Relaxed structures from a DFT study of these cases:
- an inhibitor layer of butylsilane (bound by SiH3(nBu) → SiC4H11* + ½ H2) on bare Cu(111)
- a full inhibitor layer of butylsilane (bound by SiH3(nBu) → SiC4H11* + ½ H2) on bare Cu(111)

They can include metastable forms and reference structures, such as a clean host or a free molecule. Learned potentials proposed many of the starting structures, and made any amorphous part.

A slab (C32Cu108H88Si8), relaxed in r2SCAN+rVV10 with the first 54 atoms held:
236
Lattice="13.0813 0 0 -6.5407 11.3288 0 0 0 27.5" pbc="T T F"
Cu 2.907 0 6
Cu 7.267 0 6
Cu 11.628 0 6
Cu 0.727 1.259 6
Cu 5.087 1.259 6
Cu 9.448 1.259 6
Cu -1.454 2.518 6
Cu 2.907 2.518 6
Cu 7.267 2.518 6
Cu 0.727 3.776 6
Cu 5.087 3.776 6
Cu 9.448 3.776 6
Cu -1.454 5.035 6
Cu 2.907 5.035 6
Cu 7.267 5.035 6
Cu -3.634 6.294 6
Cu 0.727 6.294 6
Cu 5.087 6.294 6
Cu -1.454 7.553 6
Cu 2.907 7.553 6
Cu 7.267 7.553 6
Cu -3.634 8.811 6
Cu 0.727 8.811 6
Cu 5.087 8.811 6
Cu -5.814 10.07 6
Cu -1.453 10.07 6
Cu 2.907 10.07 6
Cu 1.454 0 8.055
Cu 5.814 0 8.055
Cu 10.174 0 8.055
Cu -0.727 1.259 8.055
Cu 3.634 1.259 8.055
Cu 7.994 1.259 8.055
Cu 1.454 2.518 8.055
Cu 5.814 2.518 8.055
Cu 10.174 2.518 8.055
Cu -0.727 3.776 8.055
Cu 3.634 3.776 8.055
Cu 7.994 3.776 8.055
Cu -2.907 5.035 8.055
Cu 1.454 5.035 8.055
Cu 5.814 5.035 8.055
Cu -0.727 6.294 8.055
Cu 3.634 6.294 8.055
Cu 7.994 6.294 8.055
Cu -2.907 7.553 8.055
Cu 1.454 7.553 8.055
Cu 5.814 7.553 8.055
Cu -5.087 8.811 8.055
Cu -0.727 8.811 8.055
Cu 3.634 8.811 8.055
Cu -2.907 10.07 8.055
Cu 1.454 10.07 8.055
Cu 5.814 10.07 8.055
Cu 2.18 1.25 10.078
Cu 6.548 1.252 10.094
Cu 10.904 1.251 10.086
Cu -0.027 2.52 10.117
Cu 4.354 2.517 10.084
Cu 8.701 2.51 10.128
Cu 2.154 3.77 10.102
Cu 6.519 3.763 10.12
Cu 10.874 3.762 10.117
Cu 0.012 5.027 10.094
Cu 4.373 5.029 10.091
Cu 8.731 5.027 10.092
Cu -2.2 6.289 10.115
Cu 2.161 6.285 10.123
Cu 6.521 6.291 10.115
Cu -0.019 7.537 10.115
Cu 4.341 7.538 10.117
Cu 8.703 7.542 10.122
Cu -2.168 8.803 10.092
Cu 2.192 8.803 10.092
Cu 6.553 8.803 10.091
Cu -4.385 10.057 10.103
Cu -0.022 10.065 10.118
Cu 4.333 10.065 10.118
Cu -2.186 11.31 10.084
Cu 2.162 11.318 10.125
Cu 6.514 11.306 10.116
Cu 2.904 0.019 12.114
Cu 0.754 1.25 12.084
Cu 5.071 1.251 12.1
Cu 9.482 1.251 12.139
Cu 2.905 2.486 12.115
Cu -1.439 5.025 12.098
Cu 2.921 4.992 12.109
Cu 7.276 5.024 12.102
Cu -3.62 8.839 12.111
Cu 0.734 8.808 12.101
Cu 5.102 8.805 12.098
Cu -1.446 2.525 12.185
Cu 7.269 2.515 12.191
Cu 0.755 3.721 12.202
Cu 5.078 3.729 12.186
Cu 9.449 3.752 12.198
Cu -3.633 6.319 12.185
Cu 0.726 6.3 12.191
Cu 5.086 6.297 12.19
Cu -1.455 7.537 12.183
Cu 2.909 7.517 12.184
Cu 7.267 7.534 12.186
Cu -5.789 10.11 12.202
Cu -1.462 10.107 12.194
Cu 2.908 10.085 12.202
Cu 0.73 11.321 12.181
Cu 5.093 11.312 12.177
Si -0.188 4.985 14.036
Si 8.522 5.049 14.046
Si 1.979 8.78 14.044
Si 6.359 8.842 14.036
Si 6.273 1.244 14.067
Si 10.787 1.248 14.098
H 0.796 3.787 14.095
H 5.219 3.858 14.147
Si 4.175 4.974 14.052
H -3.566 6.218 14.14
H 2.979 7.617 14.134
Si -2.364 8.853 14.053
H -1.321 9.974 14.133
H 2.966 9.953 14.15
H -5.752 10.055 14.084
H 7.237 2.416 14.239
H 9.514 3.883 14.154
H 0.816 6.14 14.153
H 5.113 6.179 14.177
H -1.423 7.655 14.192
H 7.369 7.7 14.173
H 7.248 0.092 14.268
H 11.771 0.1 14.269
H -1.321 2.411 14.251
H 4.509 0.375 15.548
H 4.508 2.128 15.543
C 5.163 1.252 15.602
H 9.083 2.127 15.646
H -1.844 4.159 15.647
H 4.694 9.678 15.64
H 9.087 0.379 15.652
C 9.745 1.255 15.677
H 2.642 3.954 15.671
H 6.931 4.184 15.696
C 3.216 4.889 15.676
C -1.139 4.995 15.668
C 7.577 5.069 15.682
H 2.473 5.694 15.667
H -1.752 5.904 15.666
H 6.902 5.931 15.664
H 0.372 7.885 15.666
H 4.786 7.932 15.661
H -4.067 8.153 15.673
C 1.037 8.756 15.682
C 5.399 8.841 15.663
C -3.322 8.956 15.677
H 0.381 9.633 15.693
H -3.892 9.892 15.665
H 6.623 0.382 16.94
C 5.957 1.255 16.909
H 6.623 2.128 16.937
H 0.319 4.019 16.934
H 4.819 4.167 16.938
H 9.13 4.243 16.943
C -0.282 4.937 16.931
C 4.083 4.98 16.931
C 8.452 5.105 16.935
H 0.439 5.764 16.935
H 4.671 5.906 16.914
H 9.099 5.99 16.917
H -1.868 7.943 16.92
H 2.568 7.854 16.92
H 6.972 8.07 16.934
C 1.912 8.733 16.934
C -2.456 8.869 16.933
C 6.254 8.899 16.927
H 2.583 9.601 16.939
H -1.72 9.682 16.939
H 6.857 9.816 16.93
H 11.238 0.388 16.985
C 10.573 1.261 16.962
H 11.235 2.136 16.978
H 4.419 0.383 18.133
H 4.421 2.134 18.132
H 9.04 0.389 18.193
C 5.08 1.258 18.157
C 9.701 1.265 18.215
H 9.037 2.138 18.186
H 2.665 4.009 18.222
H -1.845 4.172 18.188
H 6.976 4.221 18.219
C 3.259 4.93 18.214
C -1.126 4.998 18.2
C 7.622 5.107 18.215
H 2.533 5.752 18.201
H -1.729 5.913 18.182
H 6.942 5.967 18.197
H 0.41 7.863 18.2
H 4.8 7.93 18.177
H -4.009 8.103 18.202
C 1.082 8.729 18.214
C 5.408 8.843 18.195
C -3.281 8.922 18.215
H 0.428 9.609 18.214
H 4.692 9.672 18.182
H -3.874 9.845 18.22
C 5.899 1.258 19.44
H 6.546 0.377 19.492
C 10.511 1.271 19.504
H 6.547 2.138 19.491
H 0.291 4.029 19.526
H 4.809 4.176 19.535
H 9.114 4.261 19.547
C -0.302 4.945 19.479
C 4.105 5.01 19.478
C 8.462 5.137 19.484
H 0.392 5.788 19.537
H 4.69 5.934 19.505
H 9.102 6.023 19.514
H 2.568 7.831 19.52
H -1.854 7.918 19.509
H 6.92 8.046 19.534
C 1.922 8.713 19.484
C -2.438 8.842 19.48
C 6.229 8.891 19.475
H 2.568 9.593 19.541
H -1.733 9.676 19.537
H 6.827 9.806 19.524
H 11.157 0.39 19.566
H 11.156 2.152 19.557
H 5.264 1.259 20.329
H 9.867 1.275 20.385
H -0.94 4.977 20.365
H 3.483 4.984 20.376
H 7.833 5.149 20.377
H 1.293 8.702 20.377
H -3.061 8.871 20.377
H 5.59 8.862 20.361
